Relaxed structures: Fm-3m Li2O(111) on Pnma Ca3SiO(110)

8 cells of Li2O(111) on 1 of Ca3SiO(110), with [10-1] along [001]; the film is strained by +3.0% and +2.7% in the plane and −1.2% along its normal. The learned potential PET-MAD placed the film on the substrate, for up to three pairs of terminations. DFT then relaxed up to 6 Å on each side of the interface, with the rest of the substrate held and the rest of the film rigid, and the same atoms of each slab alone.

The interface (54 Ca, 112 Li, 74 O and 18 Si atoms), relaxed in r2SCAN+rVV10:
258
Lattice="6.652 0 0 0 11.4833 0 0 0 56" pbc="T T F"
Ca 2.933 7.651 6.644
Si 6.509 7.644 6.737
Ca 5.398 10.337 6.66
Ca 5.399 5.028 6.846
O 3.45 5.813 7.901
O 6.632 11.402 8.03
Ca 1.701 1.021 8.795
Ca 1.383 6.289 9.056
Ca 0.448 9.506 9.153
Si 3.445 9.744 9.189
Si 6.556 3.702 9.331
Ca 3.509 3.983 9.349
Ca 4.792 7.083 9.298
Ca 5.17 0.861 9.413
O 3.299 1.93 10.47
O 0.043 7.637 10.585
Ca 1.576 2.887 11.747
Ca 3.07 11.461 11.816
Si 3.321 5.705 11.917
Ca 6.436 5.733 11.897
Ca 1.832 8.356 11.88
Ca 5.192 8.861 11.909
Si 0.027 0.028 11.998
Ca 4.945 2.76 12.009
O 0 3.819 13.237
O 3.326 9.56 13.237
Ca 1.707 4.877 14.464
Ca 4.945 10.67 14.537
Ca 0.218 1.904 14.588
Si 3.329 1.915 14.604
Si 0.003 7.638 14.577
Ca 3.544 7.649 14.593
Ca 1.619 10.366 14.643
Ca 5.033 4.675 14.716
O 3.326 5.734 15.944
O 0 11.476 15.944
Ca 5.033 1.102 17.244
Ca 1.619 6.793 17.172
Ca 3.108 3.819 17.295
Si 6.649 3.83 17.311
Si 3.323 9.553 17.284
Ca 6.434 9.564 17.3
Ca 1.707 0.798 17.351
Ca 4.945 6.591 17.423
O 3.326 1.907 18.651
O 0 7.649 18.651
Ca 1.707 8.708 19.879
Ca 4.945 3.017 19.951
Ca 0.218 5.734 20.002
Si 3.329 5.745 20.018
Si 0.003 11.468 19.991
Ca 3.544 11.479 20.007
Ca 1.619 2.713 20.058
Ca 5.033 8.506 20.13
O 0 3.823 21.358
O 3.326 9.564 21.358
Ca 1.619 10.623 22.586
Si 3.323 1.9 22.698
Ca 6.434 1.911 22.714
Ca 5.033 4.933 22.658
Ca 3.108 7.649 22.709
Si 6.649 7.66 22.725
Ca 1.707 4.628 22.765
Ca 4.945 10.421 22.837
O 3.326 5.738 24.065
O 0 11.479 24.065
Ca 1.771 1.039 25.252
Si 6.642 3.785 25.319
Ca 1.474 6.454 25.387
Ca 4.841 6.914 25.419
Ca 0.185 9.556 25.384
Si 3.338 9.602 25.412
Ca 3.571 3.837 25.478
Ca 5.111 0.954 25.561
O 6.614 7.663 26.69
O 3.369 1.886 26.83
Ca 1.484 2.92 27.881
Si 0.111 0.094 28.04
Ca 1.824 8.315 27.982
Ca 3.189 11.334 27.989
Si 3.22 5.589 28.09
Ca 6.27 5.753 28.137
Ca 5.234 8.954 28.272
Ca 4.977 2.809 28.461
O 0.056 3.855 29.301
O 3.193 9.508 29.436
Si 0.143 7.625 30.4
Ca 1.436 4.913 30.576
Ca 3.548 7.617 30.645
Ca 1.355 10.316 30.586
Li 5.498 6.485 32.408
Li 6.185 9.145 32.439
Li 5.023 0.928 32.467
Li 1.688 1.086 32.606
Li 3.485 3.73 32.591
Li 6.483 3.693 32.576
Li 1.422 6.924 32.607
Li 3.401 9.637 32.736
O 1.664 4.74 32.989
O 1.722 10.604 33.008
O 3.27 7.702 33.068
O 0 1.886 33.23
O 3.35 1.925 33.246
O 5.022 4.725 33.258
O 4.977 10.493 33.254
O 6.587 7.585 33.544
Li 3.383 5.801 33.671
Li 6.646 11.382 33.749
Li 3.384 0.072 33.846
Li 1.659 2.909 33.828
Li 1.496 8.719 33.838
Li 4.997 2.774 33.944
Li 0.003 5.689 33.995
Li 4.947 8.405 33.997
Li 0.033 1.849 35.157
Li 3.298 1.914 35.194
Li 1.72 4.774 35.163
Li 4.943 4.754 35.176
Li 3.207 7.647 35.153
Li 4.989 10.487 35.161
Li 1.688 10.57 35.172
Li 0.005 7.629 35.337
O 3.313 0 35.821
O 1.669 2.873 35.812
O 3.3 5.74 35.788
O 1.659 8.642 35.831
O 0.02 11.457 35.813
O 4.977 2.845 35.853
O 0.021 5.686 35.881
O 4.932 8.586 35.881
Li 1.662 0.946 36.488
Li 4.984 0.942 36.463
Li 3.321 3.803 36.488
Li 6.65 3.808 36.469
Li 1.663 6.653 36.498
Li 4.938 6.685 36.471
Li 0.002 9.588 36.476
Li 3.318 9.555 36.486
Li 1.655 2.857 37.784
Li 4.981 2.857 37.784
Li 3.317 5.728 37.784
Li 6.644 5.728 37.784
Li 1.655 8.598 37.784
Li 4.981 8.598 37.784
Li 3.317 11.469 37.784
Li 6.644 11.469 37.784
O 1.655 0.943 38.435
O 4.981 0.943 38.435
O 3.317 3.814 38.435
O 6.644 3.814 38.435
O 1.655 6.685 38.435
O 4.981 6.685 38.435
O 3.317 9.555 38.435
O 6.644 9.555 38.435
Li 3.317 1.9 39.086
Li 6.644 1.9 39.086
Li 1.655 4.771 39.086
Li 4.981 4.771 39.086
Li 3.317 7.642 39.086
Li 6.644 7.642 39.086
Li 1.655 10.512 39.086
Li 4.981 10.512 39.086
Li 1.655 0.943 40.388
Li 4.981 0.943 40.388
Li 3.317 3.814 40.388
Li 6.644 3.814 40.388
Li 1.655 6.685 40.388
Li 4.981 6.685 40.388
Li 3.317 9.555 40.388
Li 6.644 9.555 40.388
O 3.317 1.9 41.039
O 6.644 1.9 41.039
O 1.655 4.771 41.039
O 4.981 4.771 41.039
O 3.317 7.642 41.039
O 6.644 7.642 41.039
O 1.655 10.512 41.039
O 4.981 10.512 41.039
Li 1.655 2.857 41.691
Li 4.981 2.857 41.691
Li 3.317 5.728 41.691
Li 6.644 5.728 41.691
Li 1.655 8.598 41.691
Li 4.981 8.598 41.691
Li 3.317 11.469 41.691
Li 6.644 11.469 41.691
Li 3.317 1.9 42.993
Li 6.644 1.9 42.993
Li 1.655 4.771 42.993
Li 4.981 4.771 42.993
Li 3.317 7.642 42.993
Li 6.644 7.642 42.993
Li 1.655 10.512 42.993
Li 4.981 10.512 42.993
O 1.655 2.857 43.644
O 4.981 2.857 43.644
O 3.317 5.728 43.644
O 6.644 5.728 43.644
O 1.655 8.598 43.644
O 4.981 8.598 43.644
O 3.317 11.469 43.644
O 6.644 11.469 43.644
Li 1.655 0.943 44.295
Li 4.981 0.943 44.295
Li 3.317 3.814 44.295
Li 6.644 3.814 44.295
Li 1.655 6.685 44.295
Li 4.981 6.685 44.295
Li 3.317 9.555 44.295
Li 6.644 9.555 44.295
Li 1.655 2.857 45.586
Li 4.981 2.857 45.586
Li 3.318 5.728 45.586
Li 6.644 5.728 45.586
Li 1.655 8.599 45.586
Li 4.981 8.599 45.586
Li 3.318 11.469 45.586
Li 6.644 11.469 45.586
O 1.66 0.945 46.227
O 4.986 0.945 46.227
O 3.323 3.816 46.227
O 6.649 3.816 46.227
O 1.66 6.686 46.227
O 4.986 6.686 46.227
O 3.323 9.557 46.227
O 6.649 9.557 46.227
Li 3.316 1.899 46.87
Li 6.642 1.899 46.87
Li 1.653 4.77 46.87
Li 4.979 4.77 46.87
Li 3.316 7.641 46.87
Li 6.642 7.641 46.87
Li 1.653 10.512 46.87
Li 4.979 10.512 46.87
Li 1.657 0.948 48.166
Li 4.983 0.948 48.166
Li 3.32 3.818 48.166
Li 6.646 3.818 48.166
Li 1.657 6.689 48.166
Li 4.983 6.689 48.166
Li 3.32 9.56 48.166
Li 6.646 9.56 48.166
O 3.319 1.903 48.814
O 6.645 1.903 48.814
O 1.656 4.774 48.814
O 4.982 4.774 48.814
O 3.319 7.644 48.814
O 6.645 7.644 48.814
O 1.656 10.515 48.814
O 4.982 10.515 48.814
Li 1.653 2.86 49.42
Li 4.978 2.86 49.42
Li 3.316 5.73 49.42
Li 6.641 5.73 49.42
Li 1.653 8.601 49.42
Li 4.978 8.601 49.42
Li 3.316 11.472 49.42
Li 6.641 11.472 49.42

The strained slab of Fm-3m Li2O(111) alone (112 Li and 56 O atoms), relaxed in r2SCAN+rVV10:
168
Lattice="6.652 0 0 0 11.4833 0 0 0 30.24" pbc="T T F"
Li 1.655 0.941 6.718
Li 4.981 0.941 6.718
Li 3.318 3.812 6.718
Li 6.644 3.812 6.718
Li 1.655 6.683 6.718
Li 4.981 6.683 6.718
Li 3.318 9.553 6.718
Li 6.644 9.553 6.718
O 3.318 1.9 7.32
O 6.644 1.9 7.32
O 1.655 4.771 7.32
O 4.981 4.771 7.32
O 3.318 7.641 7.32
O 6.644 7.641 7.32
O 1.655 10.512 7.32
O 4.981 10.512 7.32
Li 1.655 2.857 7.974
Li 4.981 2.857 7.974
Li 3.317 5.728 7.974
Li 6.644 5.728 7.974
Li 1.655 8.599 7.974
Li 4.981 8.599 7.974
Li 3.317 11.47 7.974
Li 6.644 11.47 7.974
Li 3.317 1.901 9.276
Li 6.643 1.901 9.276
Li 1.654 4.772 9.276
Li 4.98 4.772 9.276
Li 3.317 7.643 9.276
Li 6.643 7.643 9.276
Li 1.654 10.514 9.276
Li 4.98 10.514 9.276
O 1.654 2.859 9.922
O 4.98 2.859 9.922
O 3.317 5.73 9.922
O 6.643 5.73 9.922
O 1.654 8.6 9.922
O 4.98 8.6 9.922
O 3.317 11.471 9.922
O 6.643 11.471 9.922
Li 1.654 0.946 10.569
Li 4.98 0.946 10.569
Li 3.317 3.816 10.569
Li 6.643 3.816 10.569
Li 1.654 6.687 10.569
Li 4.98 6.687 10.569
Li 3.317 9.558 10.569
Li 6.643 9.558 10.569
Li 1.654 2.861 11.865
Li 4.98 2.861 11.865
Li 3.317 5.731 11.865
Li 6.643 5.731 11.865
Li 1.654 8.602 11.865
Li 4.98 8.602 11.865
Li 3.317 11.473 11.865
Li 6.643 11.473 11.865
O 1.654 0.947 12.516
O 4.98 0.947 12.516
O 3.317 3.817 12.516
O 6.643 3.817 12.516
O 1.654 6.688 12.516
O 4.98 6.688 12.516
O 3.317 9.559 12.516
O 6.643 9.559 12.516
Li 3.317 1.904 13.167
Li 6.643 1.904 13.167
Li 1.654 4.774 13.167
Li 4.98 4.774 13.167
Li 3.317 7.645 13.167
Li 6.643 7.645 13.167
Li 1.654 10.516 13.167
Li 4.98 10.516 13.167
Li 1.654 0.947 14.47
Li 4.98 0.947 14.47
Li 3.317 3.817 14.47
Li 6.643 3.817 14.47
Li 1.654 6.688 14.47
Li 4.98 6.688 14.47
Li 3.317 9.559 14.47
Li 6.643 9.559 14.47
O 3.317 1.904 15.121
O 6.643 1.904 15.121
O 1.654 4.774 15.121
O 4.98 4.774 15.121
O 3.317 7.645 15.121
O 6.643 7.645 15.121
O 1.654 10.516 15.121
O 4.98 10.516 15.121
Li 1.654 2.861 15.772
Li 4.98 2.861 15.772
Li 3.317 5.731 15.772
Li 6.643 5.731 15.772
Li 1.654 8.602 15.772
Li 4.98 8.602 15.772
Li 3.317 11.473 15.772
Li 6.643 11.473 15.772
Li 3.317 1.904 17.074
Li 6.643 1.904 17.074
Li 1.654 4.774 17.074
Li 4.98 4.774 17.074
Li 3.317 7.645 17.074
Li 6.643 7.645 17.074
Li 1.654 10.516 17.074
Li 4.98 10.516 17.074
O 1.654 2.861 17.725
O 4.98 2.861 17.725
O 3.317 5.731 17.725
O 6.643 5.731 17.725
O 1.654 8.602 17.725
O 4.98 8.602 17.725
O 3.317 11.473 17.725
O 6.643 11.473 17.725
Li 1.654 0.947 18.377
Li 4.98 0.947 18.377
Li 3.317 3.817 18.377
Li 6.643 3.817 18.377
Li 1.654 6.688 18.377
Li 4.98 6.688 18.377
Li 3.317 9.559 18.377
Li 6.643 9.559 18.377
Li 1.655 2.861 19.667
Li 4.981 2.861 19.667
Li 3.317 5.732 19.667
Li 6.644 5.732 19.667
Li 1.655 8.602 19.667
Li 4.981 8.602 19.667
Li 3.317 11.473 19.667
Li 6.644 11.473 19.667
O 1.659 0.949 20.308
O 4.985 0.949 20.308
O 3.322 3.819 20.308
O 6.648 3.819 20.308
O 1.659 6.69 20.308
O 4.985 6.69 20.308
O 3.322 9.561 20.308
O 6.648 9.561 20.308
Li 3.315 1.903 20.951
Li 6.641 1.903 20.951
Li 1.652 4.774 20.951
Li 4.978 4.774 20.951
Li 3.315 7.645 20.951
Li 6.641 7.645 20.951
Li 1.652 10.516 20.951
Li 4.978 10.516 20.951
Li 1.656 0.951 22.247
Li 4.982 0.951 22.247
Li 3.319 3.822 22.247
Li 6.645 3.822 22.247
Li 1.656 6.693 22.247
Li 4.982 6.693 22.247
Li 3.319 9.564 22.247
Li 6.645 9.564 22.247
O 3.318 1.907 22.895
O 6.644 1.907 22.895
O 1.655 4.777 22.895
O 4.981 4.777 22.895
O 3.318 7.648 22.895
O 6.644 7.648 22.895
O 1.655 10.519 22.895
O 4.981 10.519 22.895
Li 1.652 2.863 23.501
Li 4.978 2.863 23.501
Li 3.315 5.734 23.501
Li 6.641 5.734 23.501
Li 1.652 8.605 23.501
Li 4.978 8.605 23.501
Li 3.315 11.476 23.501
Li 6.641 11.476 23.501

The interface (54 Ca, 112 Li, 74 O and 18 Si atoms), relaxed in r2SCAN+rVV10:
258
Lattice="6.652 0 0 0 11.4833 0 0 0 56" pbc="T T F"
Ca 6.238 1.861 6.622
Si 3.186 1.901 6.745
Ca 2.053 4.591 6.666
Ca 2.104 10.756 6.869
O 0.124 0.063 7.906
O 3.289 5.671 8.031
Ca 4.994 6.782 8.833
Ca 4.731 0.597 9.137
Ca 3.77 3.776 9.148
Si 0.106 4.017 9.172
Ca 1.466 1.346 9.266
Ca 1.819 6.603 9.405
Si 3.232 9.46 9.362
Ca 0.169 9.737 9.36
O 6.62 7.683 10.487
O 3.323 1.916 10.599
Ca 1.708 3.085 11.827
Ca 6.383 5.743 11.831
Ca 4.926 8.675 11.788
Ca 3.094 0.001 11.905
Si 6.611 0.015 11.938
Ca 4.945 2.76 12.017
Si 3.347 5.743 11.987
Ca 1.626 8.478 12.009
O 0 3.819 13.245
O 3.326 9.56 13.245
Ca 1.707 4.877 14.473
Ca 4.945 10.67 14.545
Ca 0.218 1.904 14.596
Si 3.329 1.915 14.612
Si 0.003 7.638 14.585
Ca 3.544 7.649 14.601
Ca 5.033 4.675 14.724
Ca 1.619 10.366 14.652
O 3.326 5.734 15.952
O 0 11.476 15.952
Ca 1.619 6.793 17.18
Ca 5.033 1.102 17.252
Ca 3.108 3.819 17.303
Si 6.649 3.83 17.319
Si 3.323 9.553 17.292
Ca 6.434 9.564 17.308
Ca 1.707 0.798 17.359
Ca 4.945 6.591 17.432
O 3.326 1.907 18.659
O 0 7.649 18.659
Ca 1.707 8.708 19.887
Ca 4.945 3.017 19.959
Ca 0.218 5.734 20.01
Si 3.329 5.745 20.026
Si 0.003 11.468 19.999
Ca 3.544 11.479 20.015
Ca 1.619 2.713 20.066
Ca 5.033 8.506 20.139
O 0 3.823 21.366
O 3.326 9.564 21.366
Ca 1.619 10.623 22.594
Si 3.323 1.9 22.706
Ca 6.434 1.911 22.722
Ca 5.033 4.933 22.667
Ca 3.108 7.649 22.718
Si 6.649 7.66 22.733
Ca 1.707 4.628 22.773
Ca 4.945 10.421 22.846
O 3.326 5.738 24.073
O 0 11.479 24.073
Ca 5.052 6.815 25.301
Ca 4.844 0.732 25.443
Ca 1.562 1.15 25.386
Ca 3.511 3.82 25.395
Si 0.022 3.855 25.41
Si 3.306 9.54 25.35
Ca 1.739 6.671 25.531
Ca 0.252 9.579 25.482
O 3.295 1.928 26.7
O 0.037 7.634 26.84
Ca 4.827 8.686 27.91
Ca 5.143 2.592 28.006
Ca 6.518 5.602 28
Si 3.432 5.84 28.036
Si 6.546 11.346 28.104
Ca 2.935 0.023 28.155
Ca 1.897 3.212 28.263
Ca 1.674 8.55 28.44
O 3.384 9.612 29.317
O 6.516 3.782 29.448
Si 3.461 1.904 30.413
Ca 4.674 4.593 30.597
Ca 4.758 10.679 30.593
Ca 0.229 1.896 30.661
Li 2.165 0.771 32.433
Li 2.86 3.424 32.454
Li 1.698 6.694 32.486
Li 4.747 1.211 32.618
Li 5.017 6.847 32.626
Li 0.163 9.492 32.601
Li 3.156 9.455 32.589
Li 0.077 3.917 32.748
O 5.048 4.883 33.022
O 4.991 10.504 33.004
O 6.597 1.982 33.083
O 3.328 7.649 33.246
O 1.653 4.772 33.272
O 0.027 7.688 33.263
O 1.697 10.488 33.274
O 3.263 1.869 33.56
Li 0.054 0.079 33.686
Li 3.322 5.66 33.764
Li 4.988 8.674 33.843
Li 4.822 3.003 33.856
Li 0.059 5.834 33.862
Li 1.625 2.694 34.015
Li 1.673 8.541 33.961
Li 3.336 11.451 34.008
Li 6.536 1.927 35.167
Li 1.665 4.771 35.179
Li 5.016 4.851 35.193
Li 3.361 7.613 35.172
Li 6.626 7.678 35.209
Li 1.621 10.521 35.191
Li 5.048 10.538 35.183
Li 3.333 1.909 35.353
O 6.628 0.021 35.805
O 4.987 2.923 35.847
O 3.348 5.738 35.83
O 6.641 5.764 35.837
O 4.997 8.637 35.828
O 1.609 2.868 35.898
O 1.653 8.609 35.87
O 3.35 11.451 35.896
Li 4.992 0.935 36.514
Li 1.614 0.967 36.487
Li 6.647 3.835 36.502
Li 3.329 3.868 36.492
Li 1.661 6.707 36.48
Li 4.99 6.711 36.504
Li 3.326 9.572 36.486
Li 6.651 9.567 36.504
Li 3.32 0.009 37.8
Li 6.646 0.009 37.8
Li 1.657 2.88 37.8
Li 4.983 2.88 37.8
Li 3.32 5.751 37.8
Li 6.646 5.751 37.8
Li 1.657 8.621 37.8
Li 4.983 8.621 37.8
O 1.657 0.966 38.451
O 4.983 0.966 38.451
O 3.32 3.837 38.451
O 6.646 3.837 38.451
O 1.657 6.708 38.451
O 4.983 6.708 38.451
O 3.32 9.579 38.451
O 6.646 9.579 38.451
Li 3.32 1.923 39.102
Li 6.646 1.923 39.102
Li 1.657 4.794 39.102
Li 4.983 4.794 39.102
Li 3.32 7.665 39.102
Li 6.646 7.665 39.102
Li 1.657 10.535 39.102
Li 4.983 10.535 39.102
Li 1.657 0.966 40.404
Li 4.983 0.966 40.404
Li 3.32 3.837 40.404
Li 6.646 3.837 40.404
Li 1.657 6.708 40.404
Li 4.983 6.708 40.404
Li 3.32 9.579 40.404
Li 6.646 9.579 40.404
O 3.32 1.923 41.056
O 6.646 1.923 41.056
O 1.657 4.794 41.056
O 4.983 4.794 41.056
O 3.32 7.665 41.056
O 6.646 7.665 41.056
O 1.657 10.535 41.056
O 4.983 10.535 41.056
Li 3.32 0.009 41.707
Li 6.646 0.009 41.707
Li 1.657 2.88 41.707
Li 4.983 2.88 41.707
Li 3.32 5.751 41.707
Li 6.646 5.751 41.707
Li 1.657 8.621 41.707
Li 4.983 8.621 41.707
Li 3.32 1.923 43.009
Li 6.646 1.923 43.009
Li 1.657 4.794 43.009
Li 4.983 4.794 43.009
Li 3.32 7.665 43.009
Li 6.646 7.665 43.009
Li 1.657 10.535 43.009
Li 4.983 10.535 43.009
O 3.32 0.009 43.66
O 6.646 0.009 43.66
O 1.657 2.88 43.66
O 4.983 2.88 43.66
O 3.32 5.751 43.66
O 6.646 5.751 43.66
O 1.657 8.621 43.66
O 4.983 8.621 43.66
Li 1.657 0.966 44.312
Li 4.983 0.966 44.312
Li 3.32 3.837 44.312
Li 6.646 3.837 44.312
Li 1.657 6.708 44.312
Li 4.983 6.708 44.312
Li 3.32 9.579 44.312
Li 6.646 9.579 44.312
Li 3.321 0.009 45.602
Li 6.647 0.009 45.602
Li 1.658 2.88 45.602
Li 4.984 2.88 45.602
Li 3.321 5.751 45.602
Li 6.647 5.751 45.602
Li 1.658 8.622 45.602
Li 4.984 8.622 45.602
O 1.663 0.968 46.243
O 4.989 0.968 46.243
O -0.001 3.839 46.243
O 3.325 3.839 46.243
O 1.663 6.71 46.243
O 4.989 6.71 46.243
O -0.001 9.58 46.243
O 3.325 9.58 46.243
Li 3.319 1.922 46.886
Li 6.645 1.922 46.886
Li 1.656 4.793 46.886
Li 4.982 4.793 46.886
Li 3.319 7.664 46.886
Li 6.645 7.664 46.886
Li 1.656 10.535 46.886
Li 4.982 10.535 46.886
Li 1.659 0.971 48.182
Li 4.986 0.971 48.182
Li 3.322 3.841 48.182
Li 6.648 3.841 48.182
Li 1.659 6.712 48.182
Li 4.986 6.712 48.182
Li 3.322 9.583 48.182
Li 6.648 9.583 48.182
O 3.321 1.926 48.83
O 6.647 1.926 48.83
O 1.658 4.797 48.83
O 4.984 4.797 48.83
O 3.321 7.668 48.83
O 6.647 7.668 48.83
O 1.658 10.538 48.83
O 4.984 10.538 48.83
Li 3.318 0.012 49.436
Li 6.644 0.012 49.436
Li 1.655 2.883 49.436
Li 4.981 2.883 49.436
Li 3.318 5.753 49.436
Li 6.644 5.753 49.436
Li 1.655 8.624 49.436
Li 4.981 8.624 49.436

The interface (54 Ca, 112 Li, 74 O and 18 Si atoms), relaxed in r2SCAN+rVV10:
258
Lattice="6.652 0 0 0 11.4833 0 0 0 56" pbc="T T F"
Ca 2.184 4.585 6.578
Si 3.314 1.906 6.65
Ca 6.296 1.978 6.728
Ca 4.345 10.701 6.884
O 6.353 0.02 7.902
O 3.296 5.637 8.045
Ca 4.987 6.734 8.901
Ca 1.757 0.983 8.963
Ca 3.722 3.723 9.149
Si 0.124 3.856 9.232
Ca 0.248 9.638 9.159
Ca 1.812 6.502 9.436
Si 3.33 9.512 9.398
Ca 5.059 0.787 9.572
O 0.019 7.655 10.484
O 3.331 1.882 10.626
Ca 1.633 2.977 11.756
Ca 5.002 8.704 11.813
Ca 6.41 5.728 11.875
Si 3.358 5.72 11.998
Ca 1.677 8.475 11.991
Si 0.006 11.464 11.997
Ca 3.059 11.475 11.961
Ca 4.945 2.76 12.052
O 0 3.819 13.28
O 3.326 9.56 13.28
Ca 1.707 4.877 14.508
Ca 0.218 1.904 14.631
Si 3.329 1.915 14.647
Si 0.003 7.638 14.62
Ca 3.544 7.649 14.636
Ca 4.945 10.67 14.58
Ca 1.619 10.366 14.687
Ca 5.033 4.675 14.759
O 3.326 5.734 15.987
O 0 11.476 15.987
Ca 1.619 6.793 17.215
Ca 5.033 1.102 17.287
Ca 3.108 3.819 17.338
Si 3.323 9.553 17.327
Ca 6.434 9.564 17.343
Ca 1.707 0.798 17.394
Si 6.649 3.83 17.354
Ca 4.945 6.591 17.466
O 3.326 1.907 18.694
O 0 7.649 18.694
Ca 1.707 8.708 19.922
Ca 4.945 3.017 19.994
Ca 0.218 5.734 20.045
Si 0.003 11.468 20.034
Ca 3.544 11.479 20.05
Ca 1.619 2.713 20.101
Si 3.329 5.745 20.061
Ca 5.033 8.506 20.173
O 0 3.823 21.401
O 3.326 9.564 21.401
Ca 1.619 10.623 22.629
Si 3.323 1.9 22.741
Ca 5.033 4.933 22.701
Ca 6.434 1.911 22.757
Ca 1.707 4.628 22.808
Ca 3.108 7.649 22.752
Si 6.649 7.66 22.768
Ca 4.945 10.421 22.88
O 3.326 5.738 24.108
O 0 11.479 24.108
Ca 1.753 1.027 25.265
Ca 3.548 3.816 25.418
Si 6.65 3.836 25.439
Ca 5.017 6.807 25.361
Si 3.302 9.569 25.386
Ca 0.224 9.567 25.518
Ca 5.043 0.845 25.614
Ca 1.688 6.632 25.58
O 3.333 1.921 26.713
O 6.647 7.626 26.898
Ca 1.642 2.944 27.915
Ca 4.801 8.689 27.942
Si 3.311 5.798 28.058
Ca 2.986 0.015 28.158
Ca 6.449 5.636 28.174
Si 6.537 11.4 28.152
Ca 4.93 2.864 28.35
Ca 1.645 8.57 28.485
O 3.377 9.613 29.339
O 0.25 3.794 29.514
Si 3.306 1.897 30.47
Ca 2.108 4.657 30.612
Ca 4.717 10.698 30.63
Ca 0.279 1.829 30.68
Li 2.214 0.846 32.544
Li 3.757 3.465 32.521
Li 5.013 6.706 32.52
Li 0.203 9.519 32.625
Li 4.876 1.151 32.677
Li 6.573 3.935 32.666
Li 1.695 6.867 32.669
Li 3.227 9.48 32.677
O 1.666 4.876 33.006
O 5.052 10.518 33.03
O 0.031 1.975 33.114
O 5.043 4.798 33.328
O 0.068 7.704 33.31
O 3.366 7.665 33.293
O 1.767 10.511 33.348
O 3.473 1.89 33.612
Li 0.142 0.081 33.756
Li 1.798 2.852 33.79
Li 3.381 5.683 33.812
Li 0.017 5.826 33.893
Li 5.057 8.608 33.855
Li 1.716 8.632 34.043
Li 5.054 2.883 34.106
Li 3.436 11.472 34.059
Li 0.118 1.939 35.219
Li 1.704 4.799 35.198
Li 3.413 7.63 35.219
Li 5.129 10.527 35.227
Li 5.05 4.841 35.251
Li 0.045 7.678 35.255
Li 1.711 10.556 35.262
Li 3.378 1.935 35.394
O 0.073 0.031 35.853
O 1.709 2.911 35.884
O 3.375 5.75 35.873
O 0.07 5.771 35.876
O 1.724 8.626 35.925
O 5.067 8.64 35.873
O 3.418 11.463 35.946
O 5.095 2.905 35.96
Li 1.717 0.966 36.549
Li 5.087 0.973 36.543
Li 0.068 3.849 36.55
Li 3.389 3.88 36.539
Li 1.732 6.715 36.534
Li 5.059 6.723 36.541
Li 3.404 9.583 36.537
Li 0.081 9.576 36.551
Li 0.072 0.021 37.847
Li 3.398 0.021 37.847
Li 1.735 2.892 37.847
Li 5.061 2.892 37.847
Li 0.072 5.763 37.847
Li 3.398 5.763 37.847
Li 1.735 8.633 37.847
Li 5.061 8.633 37.847
O 1.735 0.978 38.499
O 5.061 0.978 38.499
O 0.072 3.849 38.499
O 3.398 3.849 38.499
O 1.735 6.72 38.499
O 5.061 6.72 38.499
O 0.072 9.59 38.499
O 3.398 9.59 38.499
Li 0.072 1.935 39.15
Li 3.398 1.935 39.15
Li 1.735 4.806 39.15
Li 5.061 4.806 39.15
Li 0.072 7.677 39.15
Li 3.398 7.677 39.15
Li 1.735 10.547 39.15
Li 5.061 10.547 39.15
Li 1.735 0.978 40.452
Li 5.061 0.978 40.452
Li 0.072 3.849 40.452
Li 3.398 3.849 40.452
Li 1.735 6.72 40.452
Li 5.061 6.72 40.452
Li 0.072 9.59 40.452
Li 3.398 9.59 40.452
O 0.072 1.935 41.103
O 3.398 1.935 41.103
O 1.735 4.806 41.103
O 5.061 4.806 41.103
O 0.072 7.677 41.103
O 3.398 7.677 41.103
O 1.735 10.547 41.103
O 5.061 10.547 41.103
Li 0.072 0.021 41.754
Li 3.398 0.021 41.754
Li 1.735 2.892 41.754
Li 5.061 2.892 41.754
Li 0.072 5.763 41.754
Li 3.398 5.763 41.754
Li 1.735 8.633 41.754
Li 5.061 8.633 41.754
Li 0.072 1.935 43.057
Li 3.398 1.935 43.057
Li 1.735 4.806 43.057
Li 5.061 4.806 43.057
Li 0.072 7.677 43.057
Li 3.398 7.677 43.057
Li 1.735 10.547 43.057
Li 5.061 10.547 43.057
O 0.072 0.021 43.708
O 3.398 0.021 43.708
O 1.735 2.892 43.708
O 5.061 2.892 43.708
O 0.072 5.763 43.708
O 3.398 5.763 43.708
O 1.735 8.633 43.708
O 5.061 8.633 43.708
Li 1.735 0.978 44.359
Li 5.061 0.978 44.359
Li 0.072 3.849 44.359
Li 3.398 3.849 44.359
Li 1.735 6.72 44.359
Li 5.061 6.72 44.359
Li 0.072 9.59 44.359
Li 3.398 9.59 44.359
Li 0.073 0.021 45.65
Li 3.399 0.021 45.65
Li 1.736 2.892 45.65
Li 5.062 2.892 45.65
Li 0.073 5.763 45.65
Li 3.399 5.763 45.65
Li 1.736 8.634 45.65
Li 5.062 8.634 45.65
O 1.741 0.98 46.291
O 5.067 0.98 46.291
O 0.078 3.851 46.291
O 3.404 3.851 46.291
O 1.741 6.721 46.291
O 5.067 6.721 46.291
O 0.078 9.592 46.291
O 3.404 9.592 46.291
Li 0.071 1.934 46.934
Li 3.397 1.934 46.934
Li 1.734 4.805 46.934
Li 5.06 4.805 46.934
Li 0.071 7.676 46.934
Li 3.397 7.676 46.934
Li 1.734 10.547 46.934
Li 5.06 10.547 46.934
Li 1.738 0.983 48.23
Li 5.064 0.983 48.23
Li 0.075 3.853 48.23
Li 3.401 3.853 48.23
Li 1.738 6.724 48.23
Li 5.064 6.724 48.23
Li 0.075 9.595 48.23
Li 3.401 9.595 48.23
O 0.074 1.938 48.878
O 3.4 1.938 48.878
O 1.737 4.809 48.878
O 5.063 4.809 48.878
O 0.074 7.679 48.878
O 3.4 7.679 48.878
O 1.737 10.55 48.878
O 5.063 10.55 48.878
Li 0.07 0.024 49.483
Li 3.396 0.024 49.483
Li 1.733 2.895 49.483
Li 5.059 2.895 49.483
Li 0.07 5.766 49.483
Li 3.396 5.766 49.483
Li 1.733 8.636 49.483
Li 5.059 8.636 49.483
